Relaxed crystal structures

Cd2Pb (Fm-3m), relaxed in r2SCAN:
{"group": "Fm-3m", "cell": {"a": 7.032}, "sites": [["Pb", "4a", 0, 0, 0], ["Cd", "8c", 0.25, 0.25, 0.25]]}

PbSn2 (I41/amd), relaxed in r2SCAN:
{"group": "I4_1/amd", "origin": 1, "cell": {"a": 4.731, "c": 20.118}, "sites": [["Pb", "4a", 0, 0, 0], ["Sn", "8e", 0, 0, 0.335]]}

Ba2Pb (P63/mmc), relaxed in r2SCAN:
{"group": "P6_3/mmc", "cell": {"a": 6.037, "c": 8.182}, "sites": [["Pb", "2c", "1/3", "2/3", 0.25], ["Ba", "2a", 0, 0, 0], ["Ba", "2d", "1/3", "2/3", 0.75]]}

PbGe2 (I41/amd), relaxed in r2SCAN:
{"group": "I4_1/amd", "origin": 1, "cell": {"a": 4.294, "c": 18.722}, "sites": [["Pb", "4a", 0, 0, 0], ["Ge", "8e", 0, 0, 0.3392]]}
